Relaxed structures from a DFT study of interstitial H near the interface of SiO2 on Si(110)

They can include metastable forms and reference structures, such as a clean host or a free molecule. Learned potentials proposed many of the starting structures, and made any amorphous part.

A periodic cell (H7O73Si152, charge +1), relaxed in r2SCAN:
232
Lattice="10.8886 0 0 0 11.5491 0 -0.1241 0.8352 31.0585" pbc="T T T"
Si 1.529 4.101 0.535
Si 1.505 0.319 0.607
Si 7.93 2.162 0.622
Si 7.965 6.085 0.633
Si 2.871 6.05 0.678
Si 1.442 7.901 0.668
Si 2.728 9.872 0.698
Si 6.635 0.211 0.83
Si 2.91 2.203 0.764
Si 6.677 4.136 0.842
Si 8.076 9.929 0.805
Si 6.695 8.038 0.856
Si 9.508 2.201 2.427
Si 0.033 4.117 2.431
Si 9.524 6.041 2.444
Si 0.017 0.299 2.487
Si -0.001 7.959 2.547
Si 9.548 9.909 2.618
Si 4.075 6.043 2.696
Si 3.997 9.885 2.687
Si 5.349 0.25 2.758
Si 4.057 2.208 2.785
Si 5.404 4.121 2.777
Si 5.386 7.995 2.772
Si 8.187 2.195 4.443
Si 8.191 6.042 4.45
Si 1.297 0.281 4.5
Si 1.291 4.126 4.47
Si 1.302 7.963 4.526
Si 6.821 0.27 4.57
Si 2.639 2.205 4.613
Si 6.839 4.12 4.592
Si 2.656 6.043 4.553
Si 6.832 7.97 4.594
Si 2.638 9.897 4.574
Si 8.184 9.899 4.551
Si 10.856 0.273 6.448
Si 9.501 2.194 6.411
Si 10.85 4.124 6.42
Si 9.498 6.048 6.42
Si 5.425 0.274 6.471
Si 4.059 2.201 6.487
Si 5.434 4.121 6.483
Si 4.06 6.04 6.455
Si 5.425 7.968 6.485
Si 10.856 7.966 6.466
Si 4.057 9.896 6.464
Si 9.509 9.895 6.485
Si 8.135 2.195 8.344
Si 1.337 4.121 8.349
Si 1.345 0.27 8.37
Si 6.774 0.27 8.394
Si 2.7 2.198 8.401
Si 6.778 4.12 8.405
Si 2.704 6.042 8.38
Si 8.131 6.049 8.351
Si 1.346 7.967 8.383
Si 6.77 7.97 8.415
Si 2.706 9.893 8.398
Si 8.132 9.893 8.394
Si 4.055 2.195 10.324
Si 9.503 2.192 10.266
Si -0.031 4.123 10.273
Si 5.416 4.12 10.327
Si 4.058 6.045 10.31
Si 9.501 6.05 10.27
Si -0.018 7.968 10.311
Si 5.417 7.97 10.344
Si 4.055 9.892 10.335
Si 9.506 9.888 10.306
Si -0.026 11.815 10.294
Si 5.413 11.817 10.314
Si 2.676 2.193 12.23
Si 8.136 2.189 12.189
Si 1.328 4.128 12.203
Si 6.786 4.123 12.24
Si 2.695 6.048 12.226
Si 8.145 6.052 12.198
Si 8.152 9.887 12.232
Si 1.327 11.81 12.23
Si 6.786 11.805 12.221
Si 1.334 7.972 12.255
Si 6.778 7.976 12.273
Si 2.695 9.895 12.268
Si 4.062 2.178 14.127
Si 9.523 2.188 14.086
Si -0.03 4.121 14.126
Si 4.067 6.057 14.141
Si 9.503 6.061 14.115
Si 5.411 11.816 14.131
Si 5.404 4.107 14.154
Si -0.013 7.977 14.198
Si 5.407 7.983 14.209
Si 4.034 9.897 14.222
Si 9.495 9.882 14.168
Si -0.026 11.805 14.161
Si 8.186 2.201 16.002
Si 1.432 4.084 15.978
Si 2.696 6.051 16.041
Si 8.064 6.056 15.972
Si 6.778 11.842 16.037
Si 2.764 2.155 16.072
Si 6.769 4.104 16.072
Si 8.077 9.896 16.054
Si 1.33 11.833 16.097
Si 1.308 7.97 16.172
Si 6.692 7.987 16.193
Si 2.701 9.898 16.202
Si 9.671 2.273 17.847
Si 9.493 5.941 17.781
Si 0.148 4.192 17.894
Si 4.104 2.174 18.02
Si 5.409 4.119 18.014
Si 3.997 6 17.984
Si 10.69 7.947 18.028
Si 9.409 9.931 17.962
Si -0.028 11.766 18.039
Si 5.496 11.827 17.999
Si 5.285 7.937 18.169
Si 4.03 9.994 18.203
O 8.558 5.473 19.089
H 3.218 2.169 19.223
O 8.452 2.667 19.153
O 0.962 4.322 19.33
O 3.049 5.946 19.326
O 6.596 11.873 19.273
H 7.822 1.933 19.352
O 6.31 4.102 19.437
O 8.539 10.067 19.369
O 0.865 11.594 19.406
O 6.101 7.651 19.594
O 3.161 10.32 19.576
Si 7.87 4.209 19.762
Si 1.877 5.322 20.238
Si 7.45 10.865 20.247
Si 0.279 7.922 20.32
Si 1.782 10.662 20.376
O 0.999 6.547 20.819
O 1.093 9.254 20.752
H 9.844 7.979 20.965
O 6.57 9.766 21.028
Si 6.093 8.209 21.11
O 8.335 4.103 21.262
O 8.114 11.905 21.296
O 2.493 4.499 21.465
O 1.943 11.469 21.75
O 4.62 8.219 21.787
O 7.009 7.253 22.061
O 4.956 3.979 22.349
O 3.113 2.094 22.375
Si 3.361 3.683 22.532
Si 8.746 4.612 22.745
Si 7.719 0.84 22.804
O 6.637 2.032 22.763
O 9.189 6.173 22.77
Si 2.094 0.982 22.959
O 9.976 3.724 23.25
Si 8.117 7.296 23.267
O 0.723 1.707 23.428
Si 6.085 3.419 23.382
Si 4.444 8.339 23.4
O 8.427 8.891 23.435
O 7.017 11.167 23.549
O 9.051 1.278 23.569
O 7.365 4.397 23.574
O 3.208 9.286 23.768
Si 10.229 2.296 23.985
O 4.128 6.861 23.999
O 5.832 8.925 24.017
O 2.946 4.053 24.058
Si 7.233 9.721 24.201
O 2.691 11.776 24.26
O 0.783 10.084 24.601
H 0.339 9.244 24.738
O 5.351 3.267 24.822
O 7.848 6.858 24.821
Si 2.38 10.264 24.766
Si 3.904 3.796 25.353
Si 3.62 6.698 25.538
O 10.137 2.54 25.584
O 2.016 6.958 25.631
O 7.6 9.94 25.754
O 10.301 7.166 25.906
O 9.082 4.888 26.11
O 4.02 5.233 26.098
Si 8.822 6.485 26.072
H 6.696 0.722 26.289
O 3.267 2.677 26.306
O 2.852 10.012 26.297
O 4.382 7.852 26.359
Si 0.818 7.03 26.715
Si 9.466 3.447 26.75
Si 6.773 10.899 26.79
O 5.303 10.291 26.945
Si 4.074 9.279 27.066
O 8.125 2.805 27.399
O 8.136 7.044 27.418
O 1.369 1.3 27.57
Si 2.648 2.268 27.732
O 0.886 5.743 27.657
O 1.024 8.296 27.681
O 10.472 3.588 28.011
O 7.478 10.859 28.241
O 9.862 12.02 28.345
O 2.178 3.618 28.501
O 9.691 9.416 28.492
O 3.738 1.469 28.625
Si 0.801 4.458 28.612
O 3.861 8.899 28.625
O 7.375 4.956 28.696
Si 0.54 12.117 28.747
O 5.922 2.839 28.843
Si 7.444 3.357 28.767
Si 7.416 6.554 28.776
O 5.908 7.146 28.853
Si 0.365 9.173 28.852
O 1.116 10.609 28.917
Si 8.936 10.796 28.887
Si 4.761 7.994 29.631
Si 4.805 2.05 29.692
O 8.297 2.913 30.084
O 8.296 6.985 30.08
O 0.673 1.331 30.172
O 0.565 4.876 30.155
O 0.481 8.499 30.313
O 3.764 6.994 30.427
O 5.534 0.886 30.544
O 8.863 10.875 30.494
O 5.517 8.996 30.645
H 3.547 10.706 30.616
O 4.009 3.03 30.704
H 5.59 5.032 30.771

A periodic cell (H7O73Si152, charge +1), relaxed in r2SCAN:
232
Lattice="10.8886 0 0 0 11.5491 0 -0.1241 0.8352 31.0585" pbc="T T T"
Si 1.533 4.079 0.539
Si 1.511 0.307 0.599
Si 7.927 2.154 0.636
Si 7.963 6.073 0.624
Si 2.868 6.037 0.673
Si 1.441 7.89 0.661
Si 2.73 9.858 0.699
Si 6.636 0.2 0.846
Si 2.915 2.186 0.778
Si 6.671 4.128 0.842
Si 6.699 8.031 0.845
Si 8.081 9.924 0.795
Si 9.504 2.19 2.437
Si 0.029 4.105 2.435
Si 9.518 6.029 2.441
Si 0.012 0.287 2.478
Si -0.006 7.946 2.541
Si 9.544 9.896 2.616
Si 4.067 6.034 2.697
Si 3.993 9.873 2.69
Si 5.345 0.237 2.771
Si 4.055 2.196 2.799
Si 5.397 4.113 2.776
Si 5.385 7.985 2.764
Si 8.182 6.031 4.45
Si 1.286 0.27 4.497
Si 8.178 2.185 4.45
Si 1.281 4.117 4.478
Si 1.29 7.952 4.526
Si 6.813 0.259 4.582
Si 2.627 2.194 4.62
Si 6.828 4.111 4.593
Si 2.647 6.034 4.557
Si 6.821 7.958 4.595
Si 2.628 9.885 4.572
Si 8.175 9.887 4.551
Si 10.841 0.262 6.448
Si 9.488 2.184 6.42
Si 10.838 4.114 6.431
Si 9.484 6.038 6.424
Si 5.409 0.264 6.478
Si 4.041 2.191 6.498
Si 5.416 4.111 6.48
Si 4.043 6.031 6.465
Si 5.41 7.957 6.487
Si 10.842 7.956 6.465
Si 4.042 9.886 6.464
Si 9.493 9.884 6.49
Si 1.323 0.259 8.376
Si 6.753 0.262 8.403
Si 2.68 2.187 8.414
Si 8.115 2.186 8.351
Si 1.317 4.111 8.369
Si 6.757 4.11 8.4
Si 2.684 6.033 8.395
Si 8.111 6.038 8.351
Si 1.326 7.958 8.385
Si 6.749 7.958 8.421
Si 2.687 9.884 8.395
Si 8.109 9.884 8.399
Si 4.03 2.187 10.341
Si 9.476 2.183 10.279
Si 5.394 4.11 10.317
Si 10.831 4.114 10.295
Si 4.032 6.032 10.331
Si 9.475 6.04 10.273
Si 10.84 7.96 10.307
Si 4.034 9.882 10.331
Si 9.473 9.879 10.318
Si 5.391 11.809 10.325
Si 10.835 11.806 10.299
Si 5.393 7.958 10.352
Si 2.646 2.192 12.25
Si 8.112 2.176 12.206
Si 1.287 4.116 12.24
Si 6.763 4.114 12.222
Si 8.12 6.041 12.201
Si 1.302 7.96 12.244
Si 2.659 9.881 12.247
Si 1.303 11.804 12.231
Si 6.752 11.8 12.241
Si 2.657 6.033 12.25
Si 6.743 7.955 12.291
Si 8.12 9.876 12.253
Si 9.484 2.16 14.118
Si 5.379 4.116 14.124
Si 9.477 6.059 14.122
Si 5.342 11.811 14.129
Si 4.018 2.2 14.159
Si 10.809 4.101 14.173
Si 3.997 6.027 14.191
Si -0.029 7.959 14.193
Si 5.35 7.963 14.22
Si 4 9.884 14.184
Si 9.484 9.877 14.179
Si -0.035 11.802 14.171
Si 8.079 2.135 15.985
Si 6.775 4.106 16.001
Si 8.044 6.094 15.977
Si 8.042 9.908 16.045
Si 6.67 11.798 16.046
Si 2.762 2.17 16.15
Si 1.284 4.006 16.106
Si 1.33 7.949 16.14
Si 2.686 9.868 16.149
Si 1.36 11.823 16.089
Si 2.654 5.956 16.153
Si 6.65 8 16.193
Si 9.466 6.328 17.79
Si 9.398 10.08 17.928
Si 9.21 1.928 18.024
Si 5.592 4.061 18.002
Si 0.029 4.532 18.026
Si 4.089 5.913 18.048
Si 10.776 8.19 17.993
Si 5.399 11.74 18.037
Si 0.021 11.877 18.002
Si 4.161 2.187 18.082
Si 5.261 7.921 18.174
Si 3.932 9.928 18.169
O 9.505 3.564 18.621
H 8.226 1.538 19.051
O 6.814 3.96 19.166
O 8.596 5.959 19.184
H 3.281 2.259 19.288
O 8.549 10.127 19.341
O 0.94 4.538 19.374
O 3.219 5.853 19.442
O 6.349 11.607 19.373
O 0.868 11.714 19.399
O 3.025 10.211 19.529
Si 8.291 4.43 19.569
O 6.073 7.651 19.6
Si 1.936 5.437 20.312
Si 0.259 8.027 20.31
Si 7.422 10.808 20.277
Si 1.726 10.723 20.368
O 1.146 6.753 20.797
O 0.892 9.421 20.822
H 9.801 7.914 20.887
O 8.69 4.091 21.064
Si 6.109 8.142 21.138
O 6.717 9.64 21.133
O 8.069 11.883 21.291
O 2.39 4.574 21.577
O 2.009 11.516 21.723
O 4.624 8.204 21.792
O 6.977 7.14 22.085
O 4.911 3.999 22.294
O 3.065 2.148 22.399
Si 3.324 3.728 22.568
Si 8.851 4.591 22.607
O 6.546 1.983 22.728
O 9.238 6.167 22.707
Si 7.671 0.829 22.784
Si 2.089 0.994 22.966
Si 6.082 3.427 23.277
O 10.027 3.734 23.271
O 7.401 4.366 23.298
Si 8.12 7.224 23.255
O 0.685 1.647 23.431
Si 4.443 8.325 23.405
O 8.417 8.819 23.439
O 8.987 1.339 23.534
O 7.036 11.141 23.567
O 3.209 9.28 23.768
Si 10.208 2.283 23.98
O 4.119 6.849 24.005
O 5.831 8.901 24.024
O 2.977 4.076 24.113
Si 7.24 9.683 24.193
O 2.705 11.78 24.253
O 0.794 10.092 24.607
H 0.356 9.244 24.708
O 5.43 3.359 24.767
O 7.863 6.752 24.797
Si 2.393 10.269 24.765
Si 3.985 3.815 25.368
O 10.124 2.49 25.585
Si 3.635 6.69 25.552
O 2.029 6.92 25.653
O 7.606 9.895 25.752
O 10.304 7.12 25.897
O 9.088 4.836 26.129
O 4.075 5.243 26.132
Si 8.83 6.43 26.066
H 6.713 12.244 26.238
O 3.392 2.664 26.318
O 2.87 10.024 26.295
O 4.391 7.862 26.351
Si 0.816 7.005 26.718
Si 9.475 3.397 26.762
Si 6.792 10.884 26.77
O 5.321 10.287 26.967
Si 4.085 9.282 27.068
O 8.135 2.766 27.425
O 8.135 7.011 27.401
O 1.415 1.294 27.54
Si 2.698 2.26 27.715
O 0.866 5.733 27.683
O 1.016 8.288 27.664
O 10.5 3.538 28.008
O 7.505 10.887 28.219
O 9.899 12.025 28.332
O 2.21 3.617 28.463
O 9.7 9.425 28.493
O 3.75 1.449 28.643
Si 0.816 4.426 28.607
O 3.86 8.885 28.622
O 7.38 4.934 28.698
Si 0.581 12.114 28.72
Si 7.452 3.337 28.782
Si 7.417 6.534 28.766
O 5.909 7.128 28.847
Si 0.375 9.172 28.838
O 5.93 2.821 28.864
O 1.141 10.6 28.894
Si 8.957 10.814 28.877
Si 4.763 7.979 29.624
Si 4.811 2.033 29.71
O 0.717 1.326 30.147
O 8.306 2.904 30.103
O 8.295 6.969 30.071
O 0.581 4.823 30.156
O 0.49 8.498 30.3
O 3.767 6.983 30.428
O 8.866 10.898 30.484
O 5.534 0.869 30.565
O 5.521 8.983 30.635
H 3.551 10.69 30.619
O 4.012 3.017 30.716
H 5.588 5.016 30.768

A periodic cell (H7O73Si152, charge -1), relaxed in r2SCAN:
232
Lattice="10.8886 0 0 0 11.5491 0 -0.1241 0.8352 31.0585" pbc="T T T"
Si 1.517 4.103 0.525
Si 1.496 0.32 0.603
Si 7.921 2.162 0.624
Si 7.953 6.086 0.642
Si 2.861 6.051 0.674
Si 1.429 7.903 0.662
Si 2.719 9.872 0.697
Si 6.623 0.212 0.832
Si 2.901 2.205 0.761
Si 6.665 4.136 0.84
Si 8.068 9.931 0.799
Si 6.682 8.042 0.851
Si 9.497 2.202 2.427
Si 0.024 4.118 2.425
Si 9.514 6.043 2.446
Si 0.008 0.3 2.482
Si -0.009 7.961 2.543
Si 9.537 9.911 2.613
Si 4.062 6.046 2.692
Si 3.986 9.887 2.686
Si 5.34 0.252 2.759
Si 4.043 2.209 2.782
Si 5.391 4.122 2.771
Si 5.377 7.998 2.768
Si 8.178 2.197 4.444
Si 1.285 0.283 4.497
Si 1.279 4.128 4.466
Si 8.182 6.044 4.452
Si 1.29 7.967 4.524
Si 8.175 9.901 4.549
Si 6.81 0.272 4.572
Si 2.628 2.207 4.611
Si 6.827 4.123 4.583
Si 2.646 6.046 4.551
Si 6.821 7.972 4.592
Si 2.63 9.899 4.573
Si 10.847 0.275 6.445
Si 9.49 2.197 6.414
Si 10.842 4.126 6.418
Si 9.489 6.052 6.423
Si 5.417 0.278 6.474
Si 4.048 2.204 6.486
Si 5.425 4.123 6.472
Si 4.049 6.043 6.453
Si 5.417 7.97 6.484
Si 10.848 7.97 6.465
Si 4.047 9.899 6.464
Si 9.496 9.898 6.485
Si 8.127 2.199 8.35
Si 1.327 4.123 8.348
Si 1.335 0.273 8.368
Si 6.763 0.275 8.401
Si 2.693 2.2 8.401
Si 6.767 4.124 8.39
Si 2.697 6.045 8.381
Si 8.124 6.052 8.353
Si 1.337 7.97 8.383
Si 6.76 7.972 8.415
Si 2.699 9.897 8.399
Si 8.121 9.898 8.396
Si 4.045 2.198 10.325
Si 9.493 2.195 10.276
Si -0.038 4.126 10.273
Si 5.41 4.121 10.305
Si 4.047 6.046 10.312
Si 9.491 6.054 10.275
Si -0.028 7.974 10.309
Si 5.408 7.972 10.344
Si 4.049 9.896 10.336
Si 9.497 9.895 10.305
Si -0.031 11.82 10.292
Si 5.41 11.822 10.327
Si 2.669 2.197 12.233
Si 8.14 2.193 12.21
Si 1.315 4.131 12.205
Si 6.778 4.121 12.209
Si 2.68 6.056 12.23
Si 8.134 6.052 12.204
Si 1.321 7.979 12.25
Si 8.148 9.888 12.234
Si 1.321 11.812 12.227
Si 6.784 11.811 12.236
Si 6.773 7.98 12.269
Si 2.689 9.897 12.264
Si 4.062 2.186 14.122
Si 9.509 2.181 14.129
Si -0.042 4.122 14.127
Si 5.396 4.13 14.1
Si 4.067 6.072 14.129
Si 9.488 6.06 14.128
Si -0.042 11.801 14.149
Si 5.41 11.821 14.149
Si -0.019 7.964 14.199
Si 5.409 7.991 14.206
Si 4.032 9.903 14.216
Si 9.484 9.878 14.175
Si 1.473 4.123 15.931
Si 2.728 2.151 16.045
Si 6.757 4.109 15.987
Si 8.053 6.057 15.99
Si 8.171 2.22 16.053
Si 2.793 6.037 16.09
Si 1.338 7.935 16.15
Si 8.048 9.92 16.052
Si 1.304 11.829 16.082
Si 6.747 11.873 16.081
Si 6.689 7.993 16.197
Si 2.664 9.885 16.168
Si 0.184 4.21 17.823
Si 9.518 5.965 17.796
Si 9.628 2.367 17.937
Si 9.406 9.981 17.943
Si 4.004 2.122 18.012
Si 4.192 5.772 18.005
Si 10.694 7.987 17.975
Si -0.064 11.843 18.027
Si 5.389 11.767 18.016
H 6.632 2.487 18.055
Si 5.689 3.757 18.073
Si 5.262 7.853 18.156
Si 3.981 9.905 18.158
H 3.046 2.14 19.16
O 8.726 2.848 19.234
O 8.684 5.584 19.173
O 0.998 4.353 19.271
O 3.199 5.816 19.338
O 8.517 10.098 19.339
O 0.851 11.613 19.386
O 6.347 11.652 19.362
O 6.44 4.277 19.495
O 3.095 10.226 19.54
O 6.114 7.681 19.59
Si 8.029 4.218 19.766
Si 1.94 5.308 20.186
Si 7.409 10.835 20.25
Si 0.294 7.914 20.26
Si 1.745 10.655 20.34
O 1.119 6.59 20.737
O 0.997 9.288 20.776
H 9.859 7.866 20.913
Si 6.128 8.172 21.116
O 6.7 9.685 21.147
O 8.38 4.198 21.321
O 8.073 11.898 21.279
O 2.45 4.48 21.476
O 1.956 11.469 21.72
O 4.64 8.212 21.782
O 6.989 7.198 22.116
O 3.127 2.093 22.397
O 4.947 4.012 22.369
Si 3.354 3.691 22.524
Si 7.706 0.864 22.763
O 6.618 2.05 22.768
Si 8.774 4.642 22.787
Si 2.094 0.974 22.933
O 9.223 6.205 22.887
O 10.012 3.767 23.319
Si 8.096 7.294 23.308
O 0.726 1.695 23.43
Si 6.096 3.447 23.377
Si 4.449 8.339 23.382
O 9.045 1.316 23.524
O 8.409 8.888 23.472
O 7.388 4.398 23.623
O 7.028 11.208 23.576
O 3.181 9.254 23.749
Si 10.23 2.302 23.972
O 4.144 6.865 24.006
O 5.801 8.967 24.036
O 2.936 4.06 24.06
Si 7.215 9.749 24.193
O 2.68 11.759 24.244
H 0.377 9.189 24.443
O 0.771 10.045 24.621
Si 2.372 10.247 24.739
O 5.355 3.288 24.825
O 7.798 6.871 24.87
Si 3.904 3.803 25.34
Si 3.619 6.7 25.532
O 10.124 2.509 25.589
O 2.013 6.968 25.622
O 7.573 9.954 25.76
O 10.287 7.152 25.904
O 9.068 4.88 26.125
O 4.002 5.235 26.104
Si 8.806 6.479 26.079
H 6.651 0.736 26.3
O 3.275 2.68 26.303
O 2.852 10.011 26.277
O 4.375 7.847 26.373
Si 9.461 3.433 26.739
Si 0.809 7.032 26.697
Si 6.751 10.911 26.79
O 5.289 10.292 26.984
Si 4.06 9.277 27.062
O 8.122 2.798 27.407
O 8.152 7.039 27.444
O 1.371 1.3 27.563
O 0.891 5.742 27.643
Si 2.65 2.271 27.72
O 1.009 8.29 27.68
O 10.471 3.583 28.002
O 7.47 10.884 28.24
O 9.861 12.026 28.34
O 2.175 3.616 28.496
O 9.679 9.425 28.49
O 3.732 1.469 28.624
Si 0.798 4.459 28.596
O 3.838 8.892 28.624
O 7.363 4.952 28.707
Si 0.539 12.118 28.737
O 5.919 2.835 28.847
Si 7.441 3.354 28.768
Si 7.412 6.551 28.785
Si 0.353 9.174 28.842
O 5.904 7.146 28.857
O 1.109 10.608 28.905
Si 8.928 10.808 28.88
Si 4.75 7.994 29.624
Si 4.797 2.049 29.691
O 8.292 2.911 30.088
O 0.561 4.879 30.14
O 8.289 6.981 30.092
O 0.672 1.329 30.164
O 0.468 8.506 30.307
O 3.758 6.991 30.425
O 5.522 0.885 30.546
O 8.855 10.885 30.488
O 5.505 8.998 30.638
H 3.532 10.707 30.61
O 4.001 3.032 30.7
H 5.589 5.033 30.761

A periodic cell (H7O73Si152, charge -1), relaxed in r2SCAN:
232
Lattice="10.8886 0 0 0 11.5491 0 -0.1241 0.8352 31.0585" pbc="T T T"
Si 1.518 4.101 0.523
Si 1.495 0.318 0.603
Si 7.919 2.16 0.624
Si 7.954 6.085 0.636
Si 2.863 6.05 0.673
Si 1.431 7.9 0.663
Si 2.719 9.87 0.698
Si 6.62 0.21 0.825
Si 2.9 2.202 0.755
Si 6.665 4.135 0.841
Si 8.065 9.929 0.797
Si 6.681 8.04 0.85
Si 9.496 2.202 2.427
Si 0.023 4.119 2.422
Si 9.511 6.043 2.444
Si 0.006 0.3 2.482
Si 10.877 7.96 2.542
Si 9.534 9.91 2.612
Si 4.063 6.045 2.692
Si 3.985 9.886 2.687
Si 5.338 0.252 2.754
Si 4.044 2.21 2.775
Si 5.393 4.122 2.774
Si 5.376 7.997 2.768
Si 8.176 2.199 4.444
Si 1.283 0.284 4.499
Si 1.277 4.13 4.465
Si 8.18 6.045 4.454
Si 1.287 7.967 4.525
Si 6.808 0.273 4.568
Si 2.627 2.209 4.602
Si 6.826 4.124 4.591
Si 2.645 6.047 4.551
Si 6.819 7.974 4.593
Si 2.627 9.9 4.574
Si 8.173 9.902 4.55
Si 10.844 0.278 6.449
Si 9.487 2.199 6.414
Si 10.839 4.13 6.419
Si 9.484 6.054 6.427
Si 5.414 0.28 6.469
Si 4.045 2.206 6.476
Si 5.422 4.126 6.483
Si 4.047 6.046 6.455
Si 5.415 7.973 6.487
Si 10.844 7.972 6.466
Si 4.044 9.901 6.465
Si 9.494 9.9 6.488
Si 8.122 2.202 8.349
Si 1.325 4.127 8.349
Si 1.332 0.276 8.373
Si 6.759 0.277 8.397
Si 2.691 2.204 8.388
Si 6.761 4.128 8.409
Si 2.694 6.049 8.382
Si 8.118 6.056 8.361
Si 1.334 7.973 8.384
Si 6.755 7.977 8.42
Si 2.695 9.9 8.401
Si 8.12 9.9 8.402
Si 5.399 0.278 10.317
Si 4.036 2.202 10.31
Si 9.493 2.2 10.269
Si -0.041 4.133 10.275
Si 5.401 4.127 10.331
Si 4.041 6.053 10.317
Si 9.487 6.058 10.284
Si -0.029 7.976 10.314
Si 4.04 9.9 10.342
Si 9.496 9.897 10.316
Si -0.034 11.823 10.302
Si 5.404 7.979 10.352
Si 2.667 2.204 12.214
Si 8.132 2.199 12.193
Si 1.309 4.133 12.209
Si 6.774 4.127 12.243
Si 2.678 6.056 12.235
Si 8.133 6.056 12.219
Si 8.146 9.902 12.248
Si 1.31 11.824 12.244
Si 6.777 11.816 12.222
Si 1.31 7.981 12.263
Si 6.774 7.988 12.277
Si 2.678 9.905 12.275
Si 4.01 2.186 14.122
Si 9.509 2.198 14.097
Si 5.388 4.092 14.146
Si 4.082 6.062 14.131
Si 5.395 11.851 14.119
Si -0.026 4.123 14.153
Si 9.475 6.048 14.155
Si 5.402 8 14.209
Si 10.831 7.981 14.2
Si 4.035 9.921 14.217
Si 9.472 9.911 14.203
Si -0.028 11.825 14.192
Si 1.531 4.013 15.929
Si 8.179 2.203 16.018
Si 2.696 6.038 16.01
Si 8.032 6.031 16.031
Si 6.72 4.068 16.087
Si 1.334 7.975 16.113
Si 8.037 9.933 16.098
Si 1.379 11.941 16.095
Si 6.719 11.885 16.055
Si 2.953 2.164 16.19
Si 6.69 7.992 16.196
Si 2.654 9.934 16.158
Si 0.205 4.18 17.796
Si 9.57 5.958 17.778
Si 9.617 2.352 17.904
Si 4.005 5.973 17.948
Si 10.738 7.976 17.953
Si 9.467 9.961 17.952
Si -0.036 11.85 18.011
Si 5.463 11.794 18.049
Si 5.457 4.126 18.108
Si 5.252 7.939 18.142
Si 3.964 9.989 18.146
Si 4.411 2.167 18.861
H 2.952 2.157 19.147
O 8.564 2.832 19.095
O 8.827 5.579 19.214
O 6.607 11.468 19.198
O 0.984 4.331 19.269
O 3.064 5.966 19.305
O 6.492 4.447 19.372
O 0.826 11.619 19.407
O 8.745 10.008 19.451
O 3.088 10.27 19.536
O 6.084 7.675 19.572
Si 8.049 4.245 19.709
H 5.014 2.141 20.243
Si 1.881 5.325 20.184
Si 0.267 7.912 20.263
Si 1.731 10.657 20.345
Si 7.558 10.749 20.254
O 1.015 6.555 20.783
O 1.019 9.266 20.764
H 9.822 7.909 20.89
Si 6.134 8.153 21.105
O 6.773 9.637 21.135
O 8.352 4.12 21.273
O 8.107 11.873 21.287
O 2.491 4.501 21.431
O 1.942 11.452 21.735
O 4.65 8.234 21.773
O 6.972 7.154 22.098
O 3.093 2.097 22.385
O 4.951 3.99 22.351
Si 3.353 3.689 22.497
Si 8.758 4.596 22.735
Si 7.704 0.829 22.766
O 6.605 2.006 22.769
O 9.206 6.159 22.828
Si 2.081 0.968 22.936
O 9.996 3.728 23.278
Si 8.094 7.25 23.279
O 0.707 1.67 23.436
Si 6.088 3.411 23.361
Si 4.455 8.336 23.375
O 8.416 8.842 23.447
O 9.024 1.288 23.554
O 7.383 4.361 23.589
O 7.029 11.161 23.56
O 3.202 9.266 23.749
Si 10.215 2.281 23.971
O 2.935 4.067 24.032
O 4.129 6.861 23.985
O 5.819 8.926 24.038
Si 7.233 9.707 24.183
O 2.685 11.765 24.246
H 0.398 9.177 24.447
O 0.784 10.039 24.614
Si 2.383 10.251 24.739
O 5.344 3.269 24.809
O 7.808 6.832 24.844
Si 3.894 3.797 25.317
Si 3.61 6.692 25.514
O 10.125 2.51 25.584
O 2.006 6.96 25.61
O 7.602 9.921 25.745
O 10.284 7.147 25.898
O 9.073 4.872 26.127
O 3.999 5.228 26.083
Si 8.806 6.467 26.069
H 6.683 0.707 26.269
O 3.254 2.68 26.281
O 2.86 10.012 26.276
O 4.368 7.835 26.36
Si 9.463 3.426 26.741
Si 0.807 7.026 26.691
Si 6.774 10.884 26.767
Si 4.07 9.269 27.05
O 5.309 10.27 26.952
O 8.124 2.791 27.408
O 8.142 7.034 27.427
O 1.371 1.294 27.559
O 0.887 5.734 27.634
Si 2.648 2.268 27.707
O 1.014 8.282 27.674
O 10.473 3.573 28.003
O 7.478 10.865 28.224
O 9.864 12.017 28.338
O 2.178 3.613 28.487
O 9.686 9.415 28.489
O 3.74 1.471 28.602
Si 0.8 4.454 28.591
O 3.851 8.894 28.614
O 7.371 4.95 28.705
Si 0.542 12.111 28.735
O 5.92 2.838 28.845
Si 7.444 3.351 28.768
Si 7.413 6.549 28.777
Si 0.361 9.167 28.838
O 5.903 7.14 28.853
O 1.115 10.602 28.901
Si 8.931 10.796 28.876
Si 4.753 7.993 29.62
Si 4.796 2.047 29.681
O 8.293 2.909 30.088
O 0.566 4.878 30.135
O 8.288 6.983 30.084
O 0.674 1.322 30.161
O 0.476 8.499 30.303
O 3.755 6.995 30.42
O 5.521 0.884 30.537
O 8.85 10.877 30.483
O 5.508 8.996 30.634
H 3.532 10.706 30.611
O 3.994 3.026 30.687
H 5.584 5.029 30.766
